Relaxed structures: YRuO3

Films of YRuO3 with (001) faces were cut to different thicknesses. Each has the bulk's composition, and bare surfaces. The in-plane lattice was held at the bulk's, and all atoms relaxed.

The (001) surface of YRuO3 (Pnma), 5.1 Å film, spin-polarized, relaxed in r2SCAN:
20
Lattice="5.8554 0 0 0 7.5467 0 0 0 17.3393" pbc="T T F"
O 2.572 1.887 6.511
O 1.077 4.056 6.698
O 1.077 7.264 6.698
Ru 2.926 0.04 7.064
Ru 2.926 3.734 7.064
Y 5.604 5.66 7.415
Y 0.547 1.887 7.59
O 3.307 5.66 7.779
O 4.62 0.482 7.895
O 4.62 3.291 7.895
O 1.693 0.482 9.444
O 1.693 3.291 9.444
O 0.379 5.66 9.56
Y 3.475 1.887 9.749
Y 2.676 5.66 9.924
Ru 5.854 0.04 10.276
Ru 5.854 3.734 10.276
O 4.005 4.056 10.641
O 4.005 7.264 10.641
O 5.499 1.887 10.828

The (001) surface of YRuO3 (Pnma), 5.1 Å film, spin-polarized, relaxed in PBEsol:
20
Lattice="5.8184 0 0 0 7.4963 0 0 0 17.3393" pbc="T T F"
O 2.569 1.874 6.608
O 1.06 4.028 6.736
O 1.06 7.217 6.736
Ru 2.91 0.029 7.08
Ru 2.91 3.719 7.08
Y 5.586 5.622 7.464
Y 0.54 1.874 7.65
O 3.295 5.622 7.725
O 4.58 0.499 7.884
O 4.58 3.249 7.884
O 1.671 0.499 9.455
O 1.671 3.249 9.455
O 0.386 5.622 9.614
Y 3.45 1.874 9.69
Y 2.676 5.622 9.875
Ru 0.001 0.029 10.259
Ru 0.001 3.719 10.259
O 3.97 4.028 10.603
O 3.97 7.217 10.603
O 5.479 1.874 10.731

The (001) surface of YRuO3 (Pnma), 7.7 Å film, spin-polarized, relaxed in r2SCAN:
30
Lattice="5.8554 0 0 0 7.5467 0 0 0 19.8986" pbc="T T F"
O 1.255 4.045 6.605
O 1.255 7.275 6.605
O 2.806 1.887 6.773
Ru 3.049 0.013 7.237
Ru 3.049 3.761 7.237
Y 5.727 5.66 7.217
Y 0.671 1.887 7.622
O 3.435 5.66 7.79
O 4.792 0.427 8.183
O 4.792 3.347 8.183
O 1.828 0.483 9.161
O 1.828 3.29 9.161
O 0.385 5.66 9.272
Ru 0 0 9.949
Ru 0 3.773 9.949
Y 2.526 5.66 9.931
Y 3.33 1.887 9.967
O 5.471 1.887 10.627
O 4.027 4.256 10.738
O 4.027 7.064 10.738
O 1.064 4.2 11.716
O 1.064 7.12 11.716
O 2.421 1.887 12.108
Y 5.185 5.66 12.276
Y 0.129 1.887 12.682
Ru 2.806 3.786 12.661
Ru 2.806 7.534 12.661
O 3.049 5.66 13.126
O 4.601 0.272 13.294
O 4.601 3.502 13.294

The (001) surface of YRuO3 (Pnma), 7.7 Å film, spin-polarized, relaxed in PBEsol (doubtful):
30
Lattice="5.8184 0 0 0 7.4963 0 0 0 19.8986" pbc="T T F"
O 1.121 3.981 6.665
O 1.121 7.263 6.665
O 2.769 1.874 6.808
Y 5.618 5.622 7.202
Ru 2.932 0.026 7.386
Ru 2.932 3.722 7.386
Y 0.59 1.874 7.559
O 3.328 5.622 7.837
O 4.719 0.455 8.271
O 4.719 3.293 8.271
O 1.775 0.487 9.189
O 1.775 3.261 9.189
O 0.351 5.622 9.248
Ru 0 0 9.949
Y 3.368 1.874 9.879
Ru 0 3.748 9.949
Y 2.45 5.622 10.02
O 5.467 1.874 10.651
O 4.044 4.236 10.71
O 4.044 7.009 10.71
O 1.1 4.203 11.628
O 1.1 7.042 11.628
O 2.491 1.874 12.062
Y 5.228 5.622 12.34
Ru 2.887 3.774 12.513
Ru 2.887 7.47 12.513
Y 0.201 1.874 12.697
O 3.05 5.622 13.09
O 4.698 0.233 13.234
O 4.698 3.515 13.234

The (001) surface of YRuO3 (Pnma), 10.2 Å film, spin-polarized, relaxed in r2SCAN:
40
Lattice="5.8554 0 0 0 7.5467 0 0 0 22.4579" pbc="T T F"
O 0.963 3.974 6.603
O 0.963 7.347 6.603
O 2.695 1.887 6.832
Y 5.612 5.66 7.236
Ru 2.796 0.037 7.402
Ru 2.796 3.736 7.402
Y 0.452 1.887 7.477
O 3.259 5.66 7.763
O 4.69 0.446 8.28
O 4.69 3.327 8.28
O 1.852 0.429 9.126
O 1.852 3.345 9.126
O 0.381 5.66 9.275
Y 3.454 1.887 9.781
Ru 0.016 0.006 9.928
Ru 0.016 3.767 9.928
Y 2.522 5.66 10.069
O 5.537 1.887 10.619
O 4.076 4.241 10.872
O 4.076 7.08 10.872
O 1.149 4.241 11.586
O 1.149 7.08 11.586
O 2.61 1.887 11.839
Y 5.45 5.66 12.389
Ru 2.944 0.006 12.53
Ru 2.944 3.767 12.53
Y 0.526 1.887 12.677
O 3.308 5.66 13.183
O 4.78 0.429 13.332
O 4.78 3.345 13.332
O 1.762 0.446 14.178
O 1.762 3.327 14.178
O 0.331 5.66 14.695
Y 3.38 1.887 14.981
Ru 5.723 0.037 15.056
Ru 5.723 3.736 15.056
Y 2.684 5.66 15.222
O 5.623 1.887 15.626
O 3.89 3.974 15.855
O 3.89 7.347 15.855

The (001) surface of YRuO3 (Pnma), 10.2 Å film, spin-polarized, relaxed in PBEsol:
40
Lattice="5.8184 0 0 0 7.4963 0 0 0 22.4579" pbc="T T F"
O 0.983 3.951 6.663
O 0.983 7.293 6.663
O 2.711 1.874 6.887
Y 5.575 5.622 7.259
Ru 2.798 0.04 7.472
Y 0.478 1.874 7.518
Ru 2.798 3.708 7.472
O 3.236 5.622 7.802
O 4.668 0.434 8.291
O 4.668 3.314 8.291
O 1.789 0.457 9.166
O 1.789 3.291 9.166
O 0.37 5.622 9.288
Y 3.44 1.874 9.783
Ru 0.007 0.004 9.939
Ru 0.007 3.744 9.939
Y 2.487 5.622 10.086
O 5.492 1.874 10.64
O 4.045 4.21 10.86
O 4.045 7.035 10.86
O 1.136 4.21 11.598
O 1.136 7.035 11.598
O 2.583 1.874 11.818
Y 5.397 5.622 12.372
Ru 2.916 0.004 12.519
Ru 2.916 3.744 12.519
Y 0.531 1.874 12.675
O 3.279 5.622 13.17
O 4.698 0.457 13.291
O 4.698 3.291 13.291
O 1.758 0.434 14.167
O 1.758 3.314 14.167
O 0.327 5.622 14.656
Y 3.388 1.874 14.94
Ru 5.707 0.04 14.986
Ru 5.707 3.708 14.986
Y 2.666 5.622 15.199
O 5.62 1.874 15.571
O 3.892 3.951 15.795
O 3.892 7.293 15.795
